Relaxed structures from a DFT study of interstitial H near the interface of amorphous SiO2 on amorphous InGaZnO4

They can include metastable forms and reference structures, such as a clean host or a free molecule. Learned potentials proposed many of the starting structures, and made any amorphous part.

A periodic cell (Ga20HIn20O150Si35Zn20, charge -1), relaxed in r2SCAN:
246
Lattice="11 0 0 0 11 0 0 0 26.3236" pbc="T T T"
Si 9.399 10.094 0.089
O 4.81 10.271 0.076
O 7.702 9.971 0.192
O 6.768 1.889 0.415
O 9.829 0.546 0.535
O 1.635 7.438 0.516
Zn 8.878 2.135 0.626
O 4.701 3.751 0.56
Zn 0.53 5.751 0.56
Ga 6.338 0.144 0.727
O 2.221 2.485 0.715
O 2.147 10.4 0.812
In 5.481 5.786 0.917
O 9.623 5.978 0.994
O 6.729 7.45 1.143
O 10.09 9.01 1.124
In 8.722 7.561 1.863
Ga 0.98 8.718 1.865
Zn 3.049 3.865 1.956
In 1.91 0.994 2.182
O 9.063 3.236 2.2
O 1.107 4.714 2.2
O 6.088 10.784 2.494
O 4.342 5.405 2.662
Zn 4.647 9.38 2.683
O 2.756 8.454 2.828
Ga 10.714 3.616 2.863
O 0.003 7.479 3.072
O 0.763 10.239 3.13
O 6.02 2.835 3.172
O 0.473 2.014 3.325
O 3.533 10.928 3.325
O 3.164 2.536 3.439
Zn 7.876 2.478 3.477
O 8.208 8.546 3.637
Zn 3.702 6.985 3.738
Ga 5.566 4.502 3.788
O 7.029 5.615 3.91
Zn 0.836 5.905 3.884
Zn 7.432 10.276 3.861
In 5.053 1.198 4.012
Ga 2.272 9.836 4.145
O 8.572 0.823 4.24
O 5.169 8.223 4.259
O 10.385 4.53 4.502
In 10.659 0.61 4.654
Zn 6.867 7.409 4.839
In 9.99 8.176 4.771
O 2.444 6.143 4.93
Ga 2.568 2.213 5.163
O 6.189 10.88 5.283
O 1.762 0.561 5.392
O 4.772 4.577 5.45
In 8.416 4.934 5.368
O 7.296 3.149 5.588
O 2.662 9.007 5.704
O 8.603 6.96 5.827
O 10.576 9.841 5.766
O 4.265 1.886 5.917
Zn 5.055 9.311 5.982
O 0.203 6.996 6.094
O 10.116 1.858 6.313
O 1.873 3.562 6.268
Zn 10.875 3.654 6.337
Ga 3.165 4.984 6.287
In 7.926 1.231 6.362
Ga 1.904 7.526 6.51
Ga 5.641 3.506 6.738
O 6.22 7.944 6.968
In 1.992 10.486 7.249
O 9.446 4.775 7.282
O 3.021 6.389 7.45
Ga 9.999 6.625 7.489
O 8.166 10.508 7.5
O 6.131 1.824 7.615
Zn 10.034 9.817 7.64
O 4.242 10.147 7.573
Ga 4.495 0.969 7.672
O 6.582 4.915 7.663
O 4 3.902 7.904
Ga 7.51 8.836 7.924
O 2.728 1.272 8.196
O 1.558 8.618 8.163
Zn 10.351 1.659 8.348
O 9.21 8.114 8.276
Ga 2.382 3.044 8.446
Zn 5.639 6.614 8.371
O 8.484 2.231 8.455
O 0.31 10.993 8.466
Ga 7.948 4.034 8.605
O 0.542 3.26 8.74
O 0.351 6.156 8.767
Ga 6.806 1.473 9.408
In 2.255 6.976 9.403
O 4.322 7.642 9.497
O 6.827 9.091 9.634
O 5.007 0.721 9.688
Ga 10.752 4.683 9.657
Zn 4.821 4.117 9.847
In 4.738 9.62 9.761
O 6.605 3.302 9.927
O 8.917 4.936 9.916
Zn 0.889 9.672 9.99
O 3.1 3.05 10.249
O 6.224 6.091 10.427
O 3.432 5.57 10.582
O 2.803 10.133 10.741
O 7.635 0.705 10.856
O 10.269 10.353 10.856
In 3.091 1.141 10.976
In 8.317 9.655 10.968
O 1.339 8.025 11.088
Ga 7.88 5.852 11.215
O 0.5 4.992 11.321
Ga 4.727 6.741 11.327
O 9.72 2.547 11.408
Zn 2.328 4.273 11.546
O 8.903 7.314 11.673
Ga 10.517 0.923 11.83
In 7.688 2.652 11.83
O 1.22 1.619 11.966
O 4.712 8.517 12.037
O 5.646 2.501 12.341
In 0.092 6.931 12.352
Zn 10.535 3.861 12.607
O 7.559 4.65 12.577
In 2.632 8.956 12.739
O 7.527 9.499 12.892
O 3.533 1.102 13.059
O 4.511 5.719 13.071
O 9.841 0.087 13.404
O 2.138 6.871 13.39
Si 5.035 1.54 13.535
O 2.397 4.166 13.477
Ga 5.686 9.201 13.546
Zn 8.454 7.898 13.569
O 5.856 0.14 13.676
O 10.218 5.525 13.652
O 10.354 8.425 13.686
O 1.293 10.209 13.759
Zn 7.83 0.219 13.866
In 5.9 4.221 13.886
Si 3.062 5.625 13.905
In 1.827 1.993 14.026
O 8.139 2.152 14.004
O 10.792 2.704 14.125
Si 10.755 9.926 14.148
O 6.535 7.719 14.37
O 3.982 9.197 14.501
O 5.004 2.551 14.767
Si 9.399 2.599 14.961
Si 9.731 5.51 15.197
O 8.586 6.683 15.357
O 9.069 4.08 15.538
O 6.328 5.269 15.535
O 3.388 5.647 15.488
Si 6.93 6.721 15.603
O 10.257 10.066 15.703
O 1.885 1.874 16.015
Si 3.939 9.626 16.091
O 9.611 1.583 16.181
O 10.977 5.815 16.157
O 5.253 10.544 16.27
O 7.757 10.806 16.349
O 2.614 10.41 16.539
Si 9.365 0.054 16.629
Si 3.533 5.107 17.023
O 6.602 7.405 17.019
O 4.237 3.676 17.054
O 4.149 8.37 17.066
Si 6.387 0.155 17.22
Si 2.271 0.876 17.204
O 6.144 1.745 17.361
O 2.029 4.999 17.623
Si 0.548 5.655 17.66
Si 4.789 2.458 17.932
Si 5.218 7.467 17.879
O 3.611 1.353 18.016
O 4.474 6.041 17.961
O 9.646 10.858 18.175
O 1.093 0.729 18.297
O 0.649 7.136 18.282
O 10.53 4.733 18.519
O 6.37 10.508 18.702
Si 10.68 0.717 19.117
O 10.057 2.228 19.149
O 5.735 8.054 19.299
O 5.216 3.007 19.398
O 2.802 7.967 19.64
Si 10.361 3.68 19.738
Si 1.234 7.549 19.738
Si 5.852 9.565 19.921
O 0.391 8.774 20.309
O 3.186 4.277 20.461
O 4.367 9.87 20.489
O 10.706 0.111 20.568
O 0.718 3.621 20.615
O 1.211 6.173 20.632
Si 4.717 3.827 20.677
O 9.159 4.169 20.744
O 5.535 5.21 20.922
Si 3.412 8.645 21.005
H 1.874 0.145 21.149
Si 1.773 4.737 21.084
O 6.815 9.73 21.206
Si 0.872 10.055 21.33
O 4.279 7.488 21.756
O 4.931 2.917 22.006
O 2.229 9.075 21.958
Si 5.224 6.264 22.112
Si 8.88 3.965 22.316
O 6.663 6.866 22.5
O 7.526 3.124 22.558
O 1.958 4.763 22.691
Si 6.877 10.339 22.726
O 6.192 0.81 22.813
O 0.033 9.916 22.753
O 9.085 8.056 22.851
Si 6.126 2.401 22.967
O 10.194 3.331 23.016
O 8.45 10.599 23.022
O 8.723 5.401 23.14
O 4.504 5.431 23.35
Si 8.055 6.906 23.27
Si 9.626 9.54 23.346
O 6.215 9.362 23.821
Si 3.01 5.01 23.875
O 5.779 2.799 24.51
Si 10.629 3.36 24.581
O 0.787 2.264 24.829
O 3.013 3.631 24.75
O 2.489 6.282 24.75
O 7.769 6.979 24.881
O 9.782 9.515 24.965
O 3.059 0.879 25.136
O 2.905 9.046 25.09
O 10.992 4.844 25.182
O 9.196 3.114 25.347
Si 2.302 2.319 25.415
In 8.79 5.224 25.614
In 6.297 8.443 25.615
Si 2.843 7.535 25.706
Si 3.211 10.434 25.9
Si 5.988 3.19 26.06
O 6.922 4.537 26.236
O 4.402 7.276 26.195

A periodic cell (Ga20HIn20O150Si35Zn20, charge -1), relaxed in r2SCAN:
246
Lattice="11 0 0 0 11 0 0 0 26.3236" pbc="T T T"
O 6.811 4.568 0.034
O 7.477 9.99 0.127
O 4.643 10.328 0.101
Si 9.147 10.187 0.198
O 6.593 1.928 0.441
O 4.54 3.81 0.525
O 1.401 7.509 0.485
Zn 0.325 5.753 0.62
Zn 8.733 2.255 0.723
O 2.166 2.46 0.748
Ga 6.197 0.194 0.784
O 1.952 10.424 0.776
O 9.466 0.559 0.898
In 5.313 5.849 0.871
O 9.391 6.071 0.91
O 9.817 8.997 1.132
O 6.263 7.697 1.391
Ga 0.653 8.758 1.744
In 8.352 7.543 1.794
Zn 3.007 3.857 1.967
In 1.948 0.971 2.243
O 1.056 4.706 2.174
O 9.012 3.347 2.287
O 6.11 10.691 2.531
Zn 5.08 8.95 2.576
O 4.394 5.329 2.692
O 3.188 8.286 2.664
Ga 10.721 3.566 2.88
O 0.083 7.427 3.022
O 0.848 10.058 3.136
O 0.379 1.905 3.217
O 6.024 2.725 3.203
O 3.512 10.946 3.286
Zn 7.896 2.43 3.529
O 3.11 2.58 3.471
O 8.201 8.485 3.639
Ga 5.644 4.427 3.771
Zn 3.86 6.874 3.822
Ga 2.502 9.528 3.849
O 7.101 5.562 3.909
Zn 0.919 5.873 3.863
Zn 7.525 10.256 3.881
In 5.072 1.067 4.036
O 8.624 0.8 4.267
O 5.288 8.118 4.425
O 10.503 4.481 4.535
In 10.724 0.582 4.683
In 10.05 8.134 4.684
O 2.505 6.106 4.938
Zn 6.958 7.32 4.967
Ga 2.639 2.231 5.208
In 8.527 4.873 5.333
O 6.285 10.84 5.324
O 4.851 4.545 5.445
O 1.712 0.692 5.476
O 7.37 3.126 5.59
O 2.653 9.025 5.591
O 10.421 9.825 5.726
O 8.717 6.898 5.819
O 4.327 1.835 5.924
Zn 5.165 9.277 6.022
O 0.281 7.018 6.059
O 10.138 1.86 6.322
Ga 3.265 4.985 6.309
In 7.99 1.19 6.372
O 1.967 3.575 6.36
Zn 10.964 3.624 6.372
Ga 1.989 7.534 6.463
Ga 5.738 3.501 6.74
O 6.343 7.92 7.028
In 2.087 10.5 7.168
O 9.529 4.755 7.29
O 3.141 6.43 7.419
Ga 10.078 6.62 7.443
O 6.217 1.823 7.618
Zn 10.102 9.812 7.627
O 4.31 10.125 7.559
Ga 4.593 0.948 7.682
O 6.673 4.904 7.667
O 8.21 10.552 7.658
O 4.103 3.905 7.907
Ga 7.606 8.834 7.973
O 1.666 8.631 8.114
O 2.837 1.247 8.258
Zn 10.435 1.638 8.333
O 9.307 8.103 8.276
Ga 2.469 3.033 8.42
Zn 5.74 6.592 8.389
O 0.405 10.979 8.413
O 8.577 2.22 8.491
Ga 8.047 4.026 8.592
O 0.446 6.142 8.724
O 0.626 3.231 8.763
Ga 6.945 1.439 9.405
In 2.345 6.979 9.361
O 4.412 7.635 9.496
Ga 10.836 4.682 9.63
O 5.142 0.688 9.686
O 6.914 9.036 9.682
Zn 4.92 4.106 9.834
In 4.835 9.604 9.761
O 6.702 3.283 9.921
O 9.002 4.929 9.919
Zn 1.004 9.671 9.922
O 3.203 3.06 10.235
O 6.302 6.066 10.423
O 3.51 5.579 10.568
O 2.905 10.131 10.736
O 10.386 10.359 10.802
O 7.749 0.701 10.911
In 3.194 1.142 10.922
In 8.455 9.624 10.922
O 1.428 8.029 11.043
Ga 7.967 5.865 11.196
O 0.581 4.998 11.301
Ga 4.806 6.74 11.307
O 9.818 2.564 11.395
Zn 2.409 4.281 11.509
O 8.998 7.323 11.641
Ga 10.623 0.936 11.764
In 7.784 2.713 11.79
O 1.323 1.627 11.924
O 4.806 8.511 12.028
O 5.753 2.556 12.344
In 0.184 6.93 12.304
Zn 10.623 3.868 12.597
O 7.652 4.688 12.586
In 2.732 8.968 12.7
O 7.627 9.474 12.835
O 3.643 1.141 13.02
O 4.602 5.742 13.071
O 9.964 0.091 13.336
O 2.479 4.201 13.445
O 2.223 6.901 13.36
Si 5.145 1.564 13.512
Ga 5.804 9.218 13.505
O 5.97 0.16 13.601
Zn 7.946 0.262 13.583
O 10.271 5.533 13.621
Zn 8.547 7.887 13.553
O 10.443 8.418 13.63
O 1.395 10.192 13.744
In 5.991 4.243 13.889
Si 3.143 5.655 13.878
In 1.94 2.047 13.957
O 8.252 2.136 13.977
O 10.898 2.705 14.119
Si 10.848 9.917 14.089
O 6.657 7.769 14.4
O 4.129 9.256 14.478
O 5.13 2.546 14.771
Si 9.503 2.564 14.947
Si 9.789 5.481 15.164
O 8.671 6.668 15.385
O 9.138 4.046 15.515
O 6.383 5.313 15.539
O 3.431 5.697 15.471
Si 7.016 6.751 15.624
O 10.309 10.027 15.63
O 2.144 2.079 15.942
Si 4.11 9.749 16.038
O 0.058 5.755 16.107
O 9.743 1.545 16.171
O 5.417 10.675 16.245
O 2.796 10.582 16.428
Si 9.509 0.011 16.632
O 7.901 10.798 16.574
Si 3.591 5.178 17.005
Si 2.535 1.052 17.093
O 4.401 3.804 17.052
O 6.671 7.425 17.051
O 4.259 8.525 17.069
Si 6.5 0.258 17.278
O 6.343 1.866 17.426
O 2.09 5.022 17.617
Si 0.574 5.585 17.618
Si 5.272 7.556 17.872
O 3.837 1.475 17.982
Si 4.986 2.615 17.951
O 4.449 6.177 17.957
O 10.027 10.721 18.125
O 1.365 0.904 18.184
O 0.539 7.068 18.275
O 10.572 4.62 18.452
O 6.34 10.618 18.758
Si 10.997 0.706 18.974
O 10.173 2.084 19.072
O 5.707 8.142 19.323
O 5.34 3.218 19.422
Si 10.368 3.565 19.662
O 2.527 8.118 19.681
Si 1.06 7.43 19.751
Si 5.781 9.659 19.93
O 0.31 0.088 20.422
O 3.118 4.224 20.37
O 4.251 9.973 20.393
O 0.061 8.461 20.496
O 0.697 3.499 20.582
O 1.176 6.065 20.595
O 9.128 3.897 20.654
Si 4.685 4.004 20.666
O 5.285 5.487 20.932
Si 3.242 8.841 20.953
Si 1.725 4.627 21.059
Si 0.504 9.782 21.341
O 6.666 9.835 21.262
H 9.128 1.577 21.6
O 3.982 7.694 21.833
O 2.058 9.575 21.788
Si 8.942 2.973 22.005
O 4.855 3.148 22.024
Si 4.983 6.464 22.19
O 7.436 3.126 22.584
O 5.892 0.937 22.735
O 1.864 4.696 22.656
O 6.395 7.046 22.656
O 10.617 9.967 22.653
Si 6.575 10.472 22.775
Si 5.996 2.517 22.976
O 10.123 3.338 23.06
O 8.713 8.238 23.164
O 8.12 10.764 23.217
O 4.276 5.576 23.386
O 8.501 5.626 23.544
Si 9.293 9.699 23.511
Si 7.728 7.015 23.567
O 5.786 9.553 23.807
Si 2.814 5.049 23.898
O 5.675 2.904 24.524
Si 10.5 3.328 24.631
O 2.209 6.34 24.702
O 2.842 3.679 24.782
O 0.656 2.219 24.892
O 2.938 0.904 25.115
O 2.751 9.082 25.065
O 9.74 9.883 25.052
O 7.278 7.183 25.151
O 10.908 4.766 25.284
O 9.064 3.045 25.37
Si 2.176 2.335 25.451
In 8.646 5.198 25.525
In 5.861 8.614 25.603
Si 2.61 7.566 25.683
Si 3.043 10.47 25.899
Si 5.856 3.245 26.089
O 4.164 7.256 26.133

A periodic cell (Ga20HIn20O150Si35Zn20, net moment 1 μB), relaxed in r2SCAN:
246
Lattice="11 0 0 0 11 0 0 0 26.3236" pbc="T T T"
O 6.873 4.551 0.005
O 4.762 10.308 0.043
Si 9.312 10.072 0.122
O 7.622 9.98 0.168
O 9.772 0.551 0.4
O 6.73 1.895 0.389
O 1.544 7.485 0.508
Zn 8.85 2.144 0.62
O 4.634 3.744 0.565
Zn 0.466 5.786 0.611
Ga 6.283 0.166 0.741
O 2.152 2.516 0.734
O 2.112 10.452 0.809
In 5.4 5.803 0.954
O 9.569 6.028 1.022
O 6.662 7.462 1.163
O 9.988 9.041 1.2
Ga 0.911 8.716 1.928
Zn 2.997 3.89 1.999
In 8.646 7.554 1.968
In 1.904 1.011 2.213
O 9.052 3.243 2.179
O 1.073 4.742 2.209
O 6.069 10.791 2.499
O 4.302 5.402 2.692
Zn 4.632 9.379 2.715
O 2.691 8.457 2.836
Ga 10.693 3.624 2.876
O 10.941 7.48 3.105
O 0.737 10.259 3.144
O 6.018 2.862 3.164
O 0.453 2.026 3.334
O 3.523 10.931 3.327
O 3.153 2.54 3.448
Zn 7.875 2.497 3.491
Zn 3.663 6.998 3.744
O 8.162 8.548 3.731
Ga 5.578 4.528 3.799
O 7.04 5.652 3.928
Zn 0.801 5.918 3.926
Zn 7.41 10.296 3.886
In 5.046 1.22 4.007
O 8.568 0.832 4.242
O 5.134 8.22 4.249
Ga 2.253 9.849 4.157
O 10.369 4.54 4.515
In 10.651 0.619 4.674
In 9.969 8.192 4.832
O 2.424 6.15 4.947
Zn 6.828 7.409 4.901
Ga 2.576 2.23 5.181
O 6.159 10.899 5.291
O 1.772 0.58 5.399
In 8.411 4.952 5.407
O 4.787 4.601 5.461
O 7.298 3.157 5.592
O 2.685 9.022 5.712
O 10.638 9.846 5.792
O 4.281 1.912 5.931
O 8.616 6.969 5.93
Zn 5.017 9.321 5.956
O 0.211 7.004 6.13
O 10.109 1.877 6.321
O 1.886 3.57 6.295
Zn 10.886 3.666 6.33
Ga 3.175 4.995 6.289
In 7.921 1.236 6.365
Ga 1.918 7.539 6.514
Ga 5.651 3.507 6.74
O 6.205 7.933 6.914
In 2.019 10.506 7.248
O 9.464 4.761 7.325
O 3.053 6.407 7.449
O 8.194 10.486 7.448
Ga 10.004 6.637 7.527
O 6.164 1.835 7.648
O 4.267 10.156 7.581
Ga 4.542 0.975 7.661
O 6.608 4.907 7.675
Zn 10.061 9.838 7.657
Ga 7.526 8.814 7.84
O 4.026 3.922 7.912
O 2.791 1.268 8.248
O 1.6 8.629 8.183
Zn 10.387 1.672 8.332
Zn 5.636 6.599 8.324
O 9.222 8.139 8.347
O 0.353 0.016 8.459
O 8.508 2.192 8.508
Ga 2.42 3.047 8.453
Ga 7.986 4.015 8.596
O 0.584 3.249 8.764
O 0.358 6.168 8.805
In 2.292 6.957 9.397
Ga 6.867 1.439 9.468
O 4.364 7.624 9.496
O 6.842 9.091 9.552
O 5.09 0.7 9.731
Ga 10.782 4.666 9.661
In 4.772 9.607 9.71
Zn 4.865 4.129 9.824
O 6.642 3.291 9.943
Zn 0.969 9.646 9.947
O 8.943 4.882 9.956
O 3.167 3.053 10.258
O 6.268 6.085 10.428
O 3.474 5.573 10.597
O 2.867 10.117 10.738
In 8.435 9.477 10.796
O 10.332 10.303 10.793
In 3.172 1.127 10.928
O 7.73 0.695 10.979
O 1.404 8.011 11.091
Ga 7.92 5.869 11.198
O 0.558 4.976 11.323
Ga 4.773 6.74 11.307
O 9.796 2.561 11.379
Zn 2.385 4.267 11.535
O 8.985 7.309 11.619
Ga 10.57 0.906 11.702
In 7.766 2.785 11.771
O 1.277 1.585 11.908
O 4.744 8.482 12.067
In 0.152 6.9 12.317
O 5.741 2.549 12.393
Zn 10.61 3.839 12.6
O 7.607 4.72 12.617
In 2.69 8.942 12.695
O 7.541 9.418 12.7
O 3.609 1.136 13.047
O 4.558 5.718 13.098
Zn 7.888 0.283 13.21
O 9.931 0.085 13.303
O 2.175 6.877 13.408
Si 5.118 1.544 13.541
O 2.441 4.168 13.483
Zn 8.509 7.919 13.522
Ga 5.772 9.21 13.496
O 5.941 0.136 13.623
O 10.244 5.505 13.633
O 10.402 8.411 13.621
O 1.375 10.19 13.754
In 1.879 2.011 13.923
O 8.212 2.103 13.928
In 5.943 4.226 13.9
Si 3.103 5.633 13.899
Si 10.817 9.916 14.044
O 10.863 2.686 14.137
O 6.679 7.819 14.449
O 4.096 9.251 14.526
O 5.079 2.514 14.814
Si 9.436 2.538 14.908
Si 9.751 5.438 15.166
O 8.667 6.641 15.421
O 9.065 4.013 15.494
O 6.34 5.329 15.534
O 3.399 5.677 15.5
Si 7.018 6.746 15.632
O 10.318 10.028 15.602
O 2.002 1.976 15.966
O 0.032 5.643 16.127
Si 4.112 9.692 16.082
O 9.674 1.552 16.174
O 5.406 10.636 16.31
Si 9.528 0.007 16.587
O 2.786 10.518 16.574
O 7.948 10.703 16.697
Si 3.596 5.151 17.013
Si 2.607 1.038 17.057
O 4.428 3.783 17.054
O 6.679 7.386 17.084
O 4.256 8.473 17.112
Si 6.532 0.202 17.302
O 6.379 1.818 17.392
O 2.101 4.927 17.639
Si 0.581 5.488 17.617
Si 5.056 2.6 17.914
Si 5.284 7.505 17.896
O 3.847 1.491 17.988
O 4.441 6.135 17.993
O 10.235 10.763 18.037
O 0.559 6.975 18.277
O 1.488 1.097 18.472
O 10.601 4.514 18.484
O 6.373 10.615 18.804
Si 10.915 0.707 19.107
H 2.062 1.441 19.182
O 10.07 2.049 19.28
O 5.731 8.102 19.345
O 5.412 3.13 19.404
O 2.584 8.087 19.628
Si 1.146 7.345 19.721
Si 10.342 3.577 19.767
Si 5.827 9.621 19.943
O 3.127 3.917 20.399
O 4.291 9.959 20.368
O 0.309 0.001 20.472
O 1.342 5.972 20.541
O 0.15 8.359 20.506
O 0.683 3.451 20.656
Si 4.721 3.845 20.666
O 9.126 4.094 20.701
O 5.215 5.372 20.864
Si 3.311 8.794 20.902
Si 1.8 4.529 21.081
O 6.696 9.775 21.282
Si 0.588 9.667 21.367
O 2.152 9.543 21.747
O 4.036 7.643 21.781
O 4.982 2.992 22.006
Si 5.013 6.394 22.104
Si 8.827 3.951 22.297
O 6.482 6.943 22.419
O 7.55 3 22.523
O 1.966 4.692 22.664
O 10.783 9.817 22.722
O 8.886 8.028 22.848
Si 6.727 10.35 22.819
O 6.053 0.82 22.899
Si 6.113 2.42 23.012
O 10.172 3.417 23.008
O 8.536 5.4 22.995
O 8.31 10.594 23.127
Si 7.849 6.862 23.24
O 4.391 5.539 23.352
Si 9.402 9.455 23.445
Si 2.926 5.057 23.909
O 6.069 9.33 23.852
O 5.777 2.908 24.514
Si 10.571 3.435 24.594
O 2.359 6.367 24.687
O 0.741 2.345 24.817
O 2.959 3.7 24.794
O 7.579 6.9 24.841
O 9.693 9.388 25.016
O 2.997 0.931 25.119
O 2.835 9.092 25.073
O 10.912 4.925 25.178
O 9.132 3.163 25.329
Si 2.245 2.367 25.447
In 8.708 5.259 25.691
Si 2.748 7.58 25.707
In 6.181 8.45 25.678
Si 3.159 10.483 25.9
Si 5.945 3.215 26.102
O 4.298 7.27 26.184

A periodic cell (Ga20HIn20O150Si35Zn20, net moment 1 μB), relaxed in r2SCAN:
246
Lattice="11 0 0 0 11 0 0 0 26.3236" pbc="T T T"
O 7.634 9.966 0.137
Si 9.325 10.048 0.088
O 9.789 0.535 0.315
O 6.762 1.884 0.391
O 1.534 7.496 0.494
Zn 8.886 2.128 0.602
O 4.656 3.727 0.56
Zn 0.458 5.789 0.61
Ga 6.306 0.152 0.731
O 2.165 2.529 0.737
O 2.177 10.482 0.803
In 5.401 5.797 0.943
O 9.558 6.047 0.975
O 6.659 7.458 1.13
O 9.988 9.044 1.198
Ga 0.898 8.692 1.944
Zn 2.986 3.898 2.016
In 8.634 7.554 1.953
In 1.925 1.01 2.216
O 9.055 3.232 2.159
O 1.062 4.745 2.206
O 6.064 10.771 2.482
O 4.295 5.393 2.681
Zn 4.635 9.365 2.736
O 2.684 8.444 2.838
Ga 10.691 3.614 2.87
O 10.924 7.459 3.1
O 0.742 10.249 3.128
O 6.01 2.851 3.156
O 0.443 2.009 3.309
O 3.529 10.917 3.342
O 3.143 2.532 3.451
Zn 7.869 2.492 3.469
Zn 3.656 6.984 3.747
O 8.152 8.544 3.715
Ga 5.57 4.518 3.794
O 7.031 5.641 3.912
Zn 0.787 5.907 3.945
Zn 7.409 10.293 3.879
In 5.047 1.213 4.014
O 8.563 0.833 4.229
Ga 2.247 9.842 4.159
O 5.128 8.203 4.263
O 10.362 4.52 4.51
In 10.646 0.614 4.663
In 9.953 8.184 4.825
O 2.418 6.137 4.949
Zn 6.826 7.399 4.903
Ga 2.57 2.22 5.188
O 6.16 10.887 5.285
O 1.76 0.57 5.392
In 8.403 4.94 5.395
O 4.777 4.592 5.456
O 7.286 3.151 5.584
O 2.671 9.014 5.714
O 10.623 9.841 5.778
O 4.273 1.903 5.927
O 8.601 6.956 5.904
Zn 5.02 9.313 5.968
O 0.203 6.995 6.118
O 10.109 1.862 6.318
O 1.874 3.565 6.293
Zn 10.875 3.654 6.339
Ga 3.169 4.988 6.296
In 7.923 1.236 6.361
Ga 1.907 7.532 6.52
Ga 5.645 3.507 6.738
O 6.206 7.934 6.932
In 2.001 10.497 7.25
O 9.456 4.762 7.313
O 3.045 6.402 7.453
Ga 10.003 6.625 7.521
O 8.185 10.491 7.457
O 6.149 1.828 7.633
Zn 10.051 9.827 7.645
O 4.255 10.152 7.581
Ga 4.52 0.973 7.665
O 6.598 4.909 7.671
O 4.014 3.912 7.91
Ga 7.523 8.817 7.864
O 2.762 1.267 8.22
O 1.586 8.623 8.184
Zn 10.371 1.662 8.341
Zn 5.643 6.601 8.343
O 9.221 8.128 8.319
O 0.331 0.001 8.468
O 8.499 2.21 8.483
Ga 2.403 3.04 8.455
Ga 7.977 4.026 8.598
O 0.568 3.244 8.768
O 0.362 6.157 8.797
Ga 6.842 1.46 9.434
In 2.288 6.959 9.404
O 4.358 7.63 9.505
O 6.839 9.095 9.574
O 5.055 0.715 9.715
Ga 10.78 4.668 9.669
In 4.762 9.616 9.717
Zn 4.851 4.123 9.829
O 6.633 3.299 9.939
O 8.944 4.888 9.95
Zn 0.947 9.651 9.963
O 3.147 3.046 10.256
O 6.277 6.098 10.434
O 3.479 5.569 10.6
O 2.857 10.124 10.748
In 8.391 9.598 10.834
O 10.332 10.324 10.846
O 7.697 0.705 10.91
In 3.172 1.132 10.967
O 1.391 8.013 11.091
Ga 7.927 5.864 11.209
O 0.541 4.978 11.336
Ga 4.778 6.746 11.31
O 9.791 2.541 11.421
Zn 2.368 4.269 11.532
O 8.98 7.308 11.648
Ga 10.591 0.908 11.78
In 7.756 2.728 11.781
O 1.29 1.602 11.961
O 4.756 8.497 12.068
In 0.135 6.913 12.329
O 5.738 2.538 12.388
Zn 10.591 3.845 12.625
O 7.623 4.686 12.606
In 2.693 8.943 12.701
O 7.556 9.47 12.752
O 3.622 1.137 13.07
O 4.571 5.735 13.099
O 9.943 0.081 13.379
O 2.179 6.881 13.398
Zn 7.918 0.257 13.474
O 2.455 4.179 13.474
Zn 8.51 7.931 13.519
Ga 5.764 9.22 13.517
Si 5.127 1.554 13.559
O 5.947 0.147 13.67
O 10.24 5.512 13.657
O 10.402 8.406 13.675
O 1.384 10.173 13.768
In 5.965 4.24 13.892
Si 3.11 5.641 13.888
In 1.906 2.037 13.976
O 8.225 2.116 13.983
Si 10.838 9.904 14.108
O 10.872 2.7 14.167
O 6.689 7.815 14.437
O 4.081 9.256 14.526
O 5.116 2.542 14.817
Si 9.46 2.549 14.96
Si 9.759 5.452 15.194
O 9.087 4.026 15.544
O 6.343 5.341 15.535
O 3.389 5.683 15.494
O 8.672 6.649 15.463
Si 7.021 6.758 15.636
O 10.375 10.035 15.675
O 2.123 2.054 15.976
O 0.057 5.661 16.138
Si 4.059 9.729 16.082
O 9.698 1.552 16.214
O 5.373 10.643 16.303
O 7.914 10.722 16.532
Si 9.513 0.002 16.623
O 2.766 10.567 16.573
O 4.471 3.804 17.05
Si 3.609 5.149 16.995
O 6.652 7.416 17.072
O 4.22 8.495 17.104
Si 6.536 0.184 17.25
Si 2.487 1.064 17.154
O 6.365 1.797 17.386
Si 0.616 5.486 17.619
O 2.126 4.886 17.654
Si 5.033 2.569 17.875
Si 5.253 7.532 17.877
O 4.424 6.151 17.982
O 3.784 1.546 18.061
O 10.005 10.747 18.14
O 1.321 1.042 18.293
O 0.651 6.977 18.274
O 10.617 4.547 18.503
O 6.447 10.572 18.749
Si 10.94 0.7 19.04
O 10.069 2.047 19.302
O 5.71 8.101 19.339
O 5.43 3.14 19.378
O 2.667 8.154 19.623
Si 10.322 3.563 19.743
Si 1.25 7.384 19.697
H 2.799 2.956 19.785
Si 5.881 9.623 19.915
O 3.092 3.685 20.366
O 4.373 10.015 20.395
O 0.271 10.985 20.442
O 1.542 5.992 20.496
O 0.232 8.325 20.524
O 0.668 3.501 20.665
Si 4.797 3.801 20.665
O 9.128 4.106 20.701
O 4.915 5.381 20.857
Si 3.356 8.879 20.912
Si 1.764 4.553 21.099
O 6.778 9.768 21.239
Si 0.607 9.693 21.338
O 2.18 9.621 21.727
O 4.049 7.718 21.825
O 5.041 2.996 22.013
Si 4.975 6.432 22.11
Si 8.859 3.941 22.298
O 6.515 6.835 22.27
O 7.592 2.973 22.528
O 2.12 4.67 22.627
O 10.807 9.772 22.71
O 8.875 8.005 22.811
Si 6.769 10.318 22.784
O 6.083 0.791 22.882
Si 6.168 2.384 23.031
O 10.217 3.427 22.997
O 8.555 5.381 23.009
O 8.338 10.572 23.137
Si 7.831 6.843 23.19
O 4.448 5.596 23.413
Si 9.425 9.418 23.426
O 6.096 9.262 23.774
Si 2.982 5.089 23.943
O 5.804 2.88 24.516
Si 10.597 3.442 24.593
O 2.35 6.398 24.655
O 0.777 2.362 24.807
O 2.984 3.731 24.812
O 7.512 6.879 24.779
O 9.701 9.317 25
O 3.033 0.959 25.104
O 2.84 9.111 25.061
O 10.936 4.935 25.161
O 9.155 3.168 25.314
Si 2.272 2.384 25.454
In 8.703 5.27 25.646
In 6.169 8.452 25.648
Si 2.74 7.602 25.699
Si 3.193 10.504 25.878
Si 5.972 3.202 26.11
O 4.285 7.268 26.174
O 6.889 4.545 26.317
O 4.808 10.315 26.291
